Relaxed structures from a DFT study of S at the coincidence interface of Cu(111) with β-Si3N4(0001)

They can include metastable forms and reference structures, such as a clean host or a free molecule. Learned potentials proposed many of the starting structures, and made any amorphous part.

A slab (Cu60N32SSi24), relaxed in r2SCAN with the first 23 atoms held:
117
Lattice="7.5849 0 0 -3.7924 6.5687 0 0 0 37.65" pbc="T T F"
N 2.398 0.211 15.464
N 6.218 1.977 15.464
Si 0.215 2.674 15.516
N 0.006 4.386 15.549
N 2.779 4.402 15.464
Si -1.581 5.061 15.516
Si 1.384 5.423 15.516
Si 2.376 1.151 16.909
Si 5.415 1.488 16.909
N 1.024 2.183 16.947
N 3.798 2.197 16.91
Si 3.604 3.951 16.909
N -2.411 4.607 16.947
N 1.406 6.37 16.947
Cu 0.073 2.856 18.585
Cu -1.353 5.094 18.585
Cu 1.298 5.21 18.585
Cu 3.698 0.677 18.944
Cu 5.165 2.87 18.944
Cu 2.532 3.043 18.944
Cu 1.276 0.68 18.962
Cu 6.373 0.77 18.962
Cu 3.747 5.14 18.962
N 0.006 4.386 6.497
N 2.367 0.26 6.713
N 6.191 1.925 6.713
N 2.837 4.404 6.713
Si -0.025 2.71 6.967
Si 1.473 5.197 6.967
Si -1.43 5.251 6.967
Si 2.404 1.184 8.117
Si 5.373 1.495 8.117
Si 3.619 3.911 8.117
N 3.798 2.196 8.158
N 1.031 2.269 8.219
N -2.34 4.557 8.219
N 1.327 6.332 8.219
N 2.35 0.248 9.641
N 6.21 1.916 9.641
N 0.006 4.386 9.646
N 2.835 4.425 9.641
Si 0.184 2.659 9.696
Si -1.579 5.095 9.695
Si 1.413 5.404 9.696
Si 2.412 1.17 11.101
Si 5.38 1.509 11.101
N 1.013 2.193 11.132
N 3.798 2.197 11.112
Si 3.603 3.91 11.101
N -2.397 4.61 11.132
N 1.402 6.355 11.132
N 2.387 0.226 12.563
N 6.211 1.96 12.563
Si 0.203 2.672 12.588
N 0.006 4.386 12.59
N 2.797 4.404 12.563
Si -1.577 5.072 12.588
Si 1.392 5.414 12.588
Si 2.41 1.169 14.017
Si 5.383 1.508 14.017
N 1.011 2.185 14.038
N 3.798 2.197 14.044
Si 3.603 3.913 14.017
N -2.403 4.617 14.038
N 1.41 6.357 14.038
Cu 0.003 4.386 20.651
Cu -1.218 2.213 20.943
Cu 1.264 2.209 20.927
Cu -2.515 4.381 20.928
Cu 2.492 4.415 20.942
Cu -1.27 6.525 20.941
Cu 1.256 6.566 20.929
Cu 0.002 0.008 20.982
Cu 3.794 2.195 20.956
Cu -0.002 1.474 23.01
Cu 2.519 1.458 22.988
Cu 5.061 1.469 22.99
Cu -1.255 3.667 22.96
Cu 1.239 3.667 22.954
Cu 3.779 3.665 22.989
Cu -2.534 5.842 23.01
Cu -0.005 5.828 22.958
Cu 2.516 5.849 23.008
Cu 3.786 0.733 25.037
Cu 2.509 2.928 25.036
Cu 5.047 2.935 25.037
Cu -1.273 5.114 25.05
Cu 1.246 5.117 25.049
Cu 1.249 0.74 25.066
Cu 6.313 0.736 25.068
Cu -0.009 2.935 25.051
Cu 3.783 5.122 25.066
Cu 2.511 0.01 27.106
Cu 5.039 0.008 27.111
Cu 7.567 0.012 27.149
Cu 1.241 2.204 27.112
Cu 3.773 2.2 27.099
Cu 6.304 2.204 27.104
Cu -0.02 4.391 27.123
Cu 2.506 4.392 27.103
Cu 5.04 4.393 27.114
Cu 2.471 1.455 29.14
Cu 5.062 1.454 29.139
Cu 3.767 3.698 29.139
Cu -0.027 1.5 29.21
Cu -1.275 3.671 29.177
Cu 1.224 3.672 29.181
Cu -2.53 5.841 29.209
Cu -0.023 5.834 29.177
Cu 2.483 5.838 29.21
Cu 3.764 0.781 31.102
Cu 2.542 2.91 31.104
Cu 4.996 2.906 31.102
Cu 1.304 0.789 31.222
Cu 6.219 0.774 31.224
Cu 3.776 5.037 31.224
S 7.559 0.01 32.766

A slab (Cu60N32SSi24), relaxed in r2SCAN with the first 23 atoms held:
117
Lattice="7.5849 0 0 -3.7924 6.5687 0 0 0 37.65" pbc="T T F"
N 2.398 0.211 15.464
N 6.218 1.977 15.464
Si 0.215 2.674 15.516
N 0.006 4.386 15.549
N 2.779 4.402 15.464
Si -1.581 5.061 15.516
Si 1.384 5.423 15.516
Si 2.376 1.151 16.909
Si 5.415 1.488 16.909
N 1.024 2.183 16.947
N 3.798 2.197 16.91
Si 3.604 3.951 16.909
N -2.411 4.607 16.947
N 1.406 6.37 16.947
Cu 0.073 2.856 18.585
Cu -1.353 5.094 18.585
Cu 1.298 5.21 18.585
Cu 3.698 0.677 18.944
Cu 5.165 2.87 18.944
Cu 2.532 3.043 18.944
Cu 1.276 0.68 18.962
Cu 6.373 0.77 18.962
Cu 3.747 5.14 18.962
N 0.006 4.386 6.496
N 2.367 0.26 6.712
N 6.191 1.925 6.712
N 2.837 4.404 6.712
Si -0.025 2.71 6.966
Si 1.473 5.197 6.966
Si -1.43 5.251 6.966
Si 2.403 1.184 8.116
Si 5.373 1.495 8.116
Si 3.619 3.911 8.116
N 3.798 2.196 8.157
N 1.031 2.269 8.218
N -2.34 4.557 8.218
N 1.327 6.332 8.218
N 2.35 0.248 9.64
N 6.21 1.916 9.64
N 0.006 4.386 9.645
N 2.835 4.425 9.64
Si 0.184 2.659 9.695
Si -1.579 5.095 9.695
Si 1.413 5.404 9.695
Si 2.412 1.17 11.1
Si 5.38 1.509 11.1
N 1.013 2.193 11.131
N 3.798 2.196 11.111
Si 3.603 3.91 11.1
N -2.397 4.61 11.131
N 1.402 6.355 11.131
N 2.387 0.226 12.563
N 6.211 1.96 12.563
Si 0.203 2.672 12.588
N 0.006 4.386 12.589
N 2.797 4.404 12.563
Si -1.577 5.072 12.588
Si 1.392 5.414 12.588
Si 2.409 1.169 14.017
Si 5.383 1.507 14.017
N 1.01 2.185 14.037
N 3.798 2.196 14.044
Si 3.603 3.913 14.017
N -2.403 4.617 14.037
N 1.41 6.357 14.037
Cu 0.001 4.386 20.65
Cu -1.218 2.214 20.942
Cu 1.263 2.209 20.925
Cu -2.514 4.381 20.928
Cu 2.491 4.415 20.939
Cu -1.269 6.527 20.938
Cu 1.256 6.565 20.928
Cu 0.001 0.006 20.982
Cu 3.793 2.196 20.959
Cu -0.002 1.473 23.006
Cu 2.516 1.456 22.993
Cu 5.06 1.468 22.987
Cu -1.255 3.667 22.961
Cu 1.239 3.666 22.955
Cu 3.776 3.666 22.986
Cu -2.531 5.842 23.007
Cu -0.008 5.827 22.957
Cu 2.515 5.846 23.007
Cu 3.783 0.73 25.04
Cu 2.507 2.927 25.039
Cu 5.045 2.933 25.031
Cu 1.242 5.114 25.048
Cu 1.247 0.738 25.072
Cu 6.309 0.735 25.057
Cu -0.01 2.931 25.052
Cu -1.273 5.112 25.053
Cu 3.783 5.12 25.057
Cu 2.509 0.004 27.116
Cu 5.038 0.005 27.106
Cu 7.557 0.004 27.137
Cu 1.243 2.202 27.123
Cu 3.773 2.198 27.095
Cu 6.299 2.195 27.097
Cu -0.022 4.385 27.128
Cu 2.506 4.392 27.097
Cu 5.034 4.387 27.109
Cu 5.034 1.452 29.14
Cu 3.748 3.671 29.144
Cu -0.014 1.497 29.185
Cu 2.496 1.464 29.163
Cu -1.275 3.664 29.168
Cu 1.233 3.668 29.197
Cu -2.529 5.846 29.187
Cu -0.022 5.835 29.188
Cu 2.462 5.825 29.189
Cu 6.306 0.733 31.11
Cu 5.027 2.926 31.093
Cu 3.756 5.127 31.116
Cu 1.176 0.707 31.213
Cu 3.85 0.729 31.198
Cu 2.543 2.979 31.209
S 2.494 1.431 32.78

A slab (Cu59N32SSi24), relaxed in r2SCAN with the first 23 atoms held:
116
Lattice="7.5849 0 0 -3.7924 6.5687 0 0 0 37.65" pbc="T T F"
N 2.398 0.211 15.464
N 6.218 1.977 15.464
Si 0.215 2.674 15.516
N 0.006 4.386 15.549
N 2.779 4.402 15.464
Si -1.581 5.061 15.516
Si 1.384 5.423 15.516
Si 2.376 1.151 16.909
Si 5.415 1.488 16.909
N 1.024 2.183 16.947
N 3.798 2.197 16.91
Si 3.604 3.951 16.909
N -2.411 4.607 16.947
N 1.406 6.37 16.947
Cu 0.073 2.856 18.585
Cu -1.353 5.094 18.585
Cu 1.298 5.21 18.585
Cu 3.698 0.677 18.944
Cu 5.165 2.87 18.944
Cu 2.532 3.043 18.944
Cu 1.276 0.68 18.962
Cu 6.373 0.77 18.962
Cu 3.747 5.14 18.962
N 0.006 4.386 6.496
N 2.367 0.26 6.712
N 6.191 1.925 6.712
N 2.837 4.405 6.712
Si -0.025 2.71 6.966
Si 1.473 5.198 6.966
Si -1.431 5.251 6.966
Si 2.403 1.184 8.116
Si 5.373 1.495 8.116
Si 3.619 3.911 8.116
N 3.798 2.197 8.156
N 1.031 2.269 8.218
N -2.34 4.557 8.218
N 1.327 6.332 8.218
N 2.35 0.248 9.64
N 6.21 1.917 9.64
N 0.006 4.386 9.644
N 2.835 4.426 9.64
Si 0.184 2.659 9.695
Si -1.579 5.095 9.695
Si 1.412 5.404 9.695
Si 2.412 1.171 11.1
Si 5.38 1.509 11.1
N 1.013 2.193 11.131
N 3.798 2.197 11.111
Si 3.603 3.911 11.1
N -2.397 4.611 11.131
N 1.402 6.355 11.131
N 2.387 0.226 12.563
N 6.211 1.96 12.563
Si 0.203 2.672 12.588
N 0.006 4.386 12.589
N 2.797 4.404 12.563
Si -1.577 5.072 12.588
Si 1.392 5.414 12.588
Si 2.409 1.169 14.017
Si 5.383 1.508 14.017
N 1.01 2.185 14.037
N 3.798 2.197 14.043
Si 3.603 3.913 14.017
N -2.403 4.617 14.038
N 1.41 6.357 14.038
Cu 0.001 4.38 20.652
Cu -1.22 2.208 20.94
Cu 1.263 2.203 20.925
Cu -2.517 4.376 20.929
Cu 2.492 4.41 20.94
Cu -1.27 6.521 20.939
Cu 1.255 6.559 20.924
Cu 0.004 0.002 20.985
Cu 3.794 2.19 20.956
Cu -0.004 1.467 23.008
Cu 2.517 1.45 22.991
Cu 5.06 1.459 22.985
Cu -1.253 3.657 22.957
Cu 1.242 3.656 22.951
Cu 3.775 3.655 22.992
Cu -2.532 5.832 23.01
Cu -0.005 5.816 22.954
Cu 2.513 5.839 23.005
Cu 3.785 0.719 25.028
Cu 5.047 2.92 25.03
Cu -1.273 5.1 25.043
Cu 1.25 5.097 25.047
Cu 1.242 0.73 25.062
Cu 6.311 0.722 25.064
Cu -0.002 2.921 25.051
Cu 2.5 2.919 25.057
Cu 3.776 5.112 25.062
Cu 3.765 2.184 27.083
Cu 6.312 2.186 27.093
Cu -0.01 4.367 27.106
Cu 2.51 4.389 27.145
Cu 5.035 4.38 27.09
Cu -1.29 6.561 27.081
Cu 1.249 6.551 27.1
Cu 1.233 2.174 27.158
Cu 3.766 6.567 27.168
Cu 2.508 1.413 29.149
Cu 5.034 1.45 29.069
Cu -1.269 3.669 29.134
Cu 3.8 3.654 29.144
Cu -0.039 5.8 29.133
Cu 1.245 3.639 29.213
Cu -2.517 5.811 29.168
Cu -0.053 1.5 29.263
Cu 2.448 5.83 29.26
Cu 3.866 0.669 31.104
Cu 2.672 2.809 31.12
Cu 5.118 2.847 31.101
Cu 1.339 0.712 31.187
Cu 3.826 5.01 31.186
S 6.595 0.537 31.3

A slab (Cu60N32SSi24), relaxed in r2SCAN with the first 23 atoms held:
117
Lattice="7.5849 0 0 -3.7924 6.5687 0 0 0 37.65" pbc="T T F"
N 2.398 0.211 15.464
N 6.218 1.977 15.464
Si 0.215 2.674 15.516
N 0.006 4.386 15.549
N 2.779 4.402 15.464
Si -1.581 5.061 15.516
Si 1.384 5.423 15.516
Si 2.376 1.151 16.909
Si 5.415 1.488 16.909
N 1.024 2.183 16.947
N 3.798 2.197 16.91
Si 3.604 3.951 16.909
N -2.411 4.607 16.947
N 1.406 6.37 16.947
Cu 0.073 2.856 18.585
Cu -1.353 5.094 18.585
Cu 1.298 5.21 18.585
Cu 3.698 0.677 18.944
Cu 5.165 2.87 18.944
Cu 2.532 3.043 18.944
Cu 1.276 0.68 18.962
Cu 6.373 0.77 18.962
Cu 3.747 5.14 18.962
S 4.111 4.453 5.474
N -0.052 4.343 6.453
N 2.388 0.203 6.732
N 6.236 1.803 6.712
Si -1.752 5.179 6.731
N 2.885 4.568 6.75
Si -0.034 2.681 6.949
Si 1.333 5.225 6.94
Si 2.413 1.14 8.089
Si 5.385 1.466 8.109
N 3.802 2.185 8.123
N 1.062 2.297 8.198
Si 3.639 3.879 8.221
N -2.374 4.561 8.241
N 1.312 6.297 8.235
N 2.359 0.25 9.638
N 6.218 1.891 9.63
Si 0.19 2.649 9.681
N -0.012 4.368 9.653
N 2.799 4.403 9.661
Si -1.586 5.101 9.667
Si 1.376 5.386 9.713
Si 2.412 1.167 11.094
Si 5.384 1.502 11.097
N 1.013 2.188 11.126
N 3.803 2.196 11.104
Si 3.606 3.908 11.119
N -2.404 4.621 11.124
N 1.396 6.349 11.137
N 2.391 0.227 12.562
N 6.212 1.955 12.559
Si 0.204 2.669 12.583
N 0.003 4.383 12.59
N 2.793 4.401 12.571
Si -1.58 5.074 12.581
Si 1.386 5.411 12.595
Si 2.409 1.168 14.015
Si 5.383 1.508 14.016
N 1.01 2.184 14.036
N 3.799 2.196 14.042
Si 3.605 3.913 14.021
N -2.402 4.618 14.036
N 1.409 6.357 14.04
Cu 0.005 4.387 20.654
Cu -1.215 2.215 20.94
Cu 1.266 2.21 20.926
Cu -2.511 4.383 20.927
Cu 2.494 4.415 20.94
Cu -1.267 6.528 20.939
Cu 1.258 6.567 20.927
Cu 0.004 0.008 20.982
Cu 3.797 2.197 20.958
Cu 0.002 1.477 23.006
Cu 2.522 1.46 22.987
Cu 5.067 1.471 22.989
Cu -1.251 3.669 22.96
Cu 1.245 3.669 22.956
Cu 3.783 3.669 22.988
Cu -2.527 5.843 23.007
Cu -0.002 5.831 22.959
Cu 2.52 5.849 23.005
Cu 3.791 0.736 25.037
Cu -0.003 2.936 25.05
Cu 2.516 2.93 25.035
Cu 5.053 2.937 25.036
Cu 1.253 5.12 25.049
Cu 1.254 0.741 25.061
Cu 6.319 0.737 25.062
Cu -1.266 5.116 25.051
Cu 3.79 5.125 25.061
Cu 2.519 0.011 27.103
Cu 5.047 0.01 27.11
Cu 7.574 0.013 27.141
Cu -1.272 2.205 27.1
Cu 1.253 2.206 27.111
Cu 3.782 2.202 27.096
Cu -2.535 4.394 27.112
Cu -0.01 4.392 27.124
Cu 2.517 4.394 27.1
Cu 2.497 1.464 29.137
Cu 5.06 1.466 29.137
Cu 3.776 3.684 29.137
Cu -0.016 1.512 29.185
Cu -1.263 3.673 29.186
Cu 1.234 3.675 29.188
Cu -2.512 5.838 29.184
Cu -0.015 5.835 29.186
Cu 2.483 5.834 29.186
Cu 1.247 0.745 31.134
Cu 6.308 0.742 31.135
Cu 3.779 0.786 31.123
Cu 2.553 2.911 31.123
Cu 5.005 2.911 31.122
Cu 3.781 5.126 31.135

A slab (Cu59N32SSi24), relaxed in r2SCAN with the first 23 atoms held:
116
Lattice="7.5849 0 0 -3.7924 6.5687 0 0 0 37.65" pbc="T T F"
N 2.398 0.211 15.464
N 6.218 1.977 15.464
Si 0.215 2.674 15.516
N 0.006 4.386 15.549
N 2.779 4.402 15.464
Si -1.581 5.061 15.516
Si 1.384 5.423 15.516
Si 2.376 1.151 16.909
Si 5.415 1.488 16.909
N 1.024 2.183 16.947
N 3.798 2.197 16.91
Si 3.604 3.951 16.909
N -2.411 4.607 16.947
N 1.406 6.37 16.947
Cu 0.073 2.856 18.585
Cu -1.353 5.094 18.585
Cu 1.298 5.21 18.585
Cu 3.698 0.677 18.944
Cu 5.165 2.87 18.944
Cu 2.532 3.043 18.944
Cu 1.276 0.68 18.962
Cu 6.373 0.77 18.962
Cu 3.747 5.14 18.962
N 0.006 4.386 6.497
N 2.367 0.26 6.713
N 6.191 1.925 6.713
N 2.837 4.404 6.713
Si -0.025 2.71 6.967
Si 1.474 5.197 6.967
Si -1.43 5.251 6.967
Si 2.404 1.184 8.116
Si 5.373 1.495 8.116
Si 3.619 3.911 8.116
N 3.798 2.196 8.157
N 1.031 2.269 8.219
N -2.34 4.557 8.219
N 1.327 6.332 8.219
N 2.35 0.248 9.641
N 6.21 1.916 9.641
N 0.006 4.386 9.645
N 2.835 4.425 9.641
Si 0.184 2.659 9.695
Si -1.579 5.095 9.695
Si 1.413 5.404 9.695
Si 2.412 1.17 11.101
Si 5.38 1.509 11.101
N 1.013 2.193 11.132
N 3.798 2.197 11.111
Si 3.603 3.91 11.101
N -2.397 4.611 11.132
N 1.402 6.355 11.132
N 2.387 0.226 12.564
N 6.211 1.96 12.564
Si 0.203 2.672 12.588
N 0.006 4.386 12.589
N 2.797 4.404 12.563
Si -1.577 5.072 12.588
Si 1.392 5.414 12.588
Si 2.409 1.169 14.017
Si 5.383 1.508 14.017
N 1.011 2.185 14.038
N 3.798 2.197 14.044
Si 3.603 3.913 14.017
N -2.403 4.617 14.038
N 1.41 6.357 14.038
Cu -0.001 4.392 20.645
Cu 5.045 0.004 20.928
Cu -1.221 2.221 20.942
Cu 1.257 2.218 20.923
Cu -2.518 4.388 20.929
Cu 2.486 4.422 20.938
Cu -1.272 6.534 20.944
Cu 0.002 0.011 20.985
Cu 3.794 2.203 20.957
Cu -0.006 1.487 23.003
Cu 2.51 1.474 22.984
Cu 5.058 1.481 22.986
Cu -1.257 3.683 22.962
Cu 1.231 3.682 22.956
Cu 3.773 3.681 22.985
Cu -0.011 5.838 22.961
Cu -2.532 5.851 23.02
Cu 2.511 5.859 23.006
Cu 3.773 0.752 25.023
Cu 2.496 2.952 25.03
Cu 5.039 2.959 25.023
Cu 1.242 0.761 25.066
Cu 6.305 0.754 25.055
Cu -0.017 2.955 25.054
Cu -1.271 5.13 25.083
Cu 1.234 5.136 25.056
Cu 3.775 5.137 25.068
Cu 2.504 0.033 27.123
Cu 5.021 0.037 27.09
Cu 7.561 0.029 27.129
Cu 1.23 2.239 27.12
Cu 3.756 2.231 27.064
Cu 6.285 2.228 27.085
Cu -2.543 4.416 27.125
Cu 2.48 4.414 27.115
Cu -0.013 4.388 27.192
Cu -0.065 1.532 29.13
Cu 2.474 1.505 29.11
Cu 5.005 1.509 29.101
Cu 3.748 3.737 29.096
Cu 2.452 5.89 29.149
Cu -1.294 3.685 29.25
Cu -0.021 5.844 29.196
Cu -2.525 5.877 29.233
Cu 1.245 3.68 29.355
Cu 3.717 0.792 31.088
Cu 6.225 0.815 31.086
Cu 4.828 2.959 31.097
Cu 3.714 5.231 31.129
Cu 1.129 0.87 31.163
S 2.47 2.757 31.391
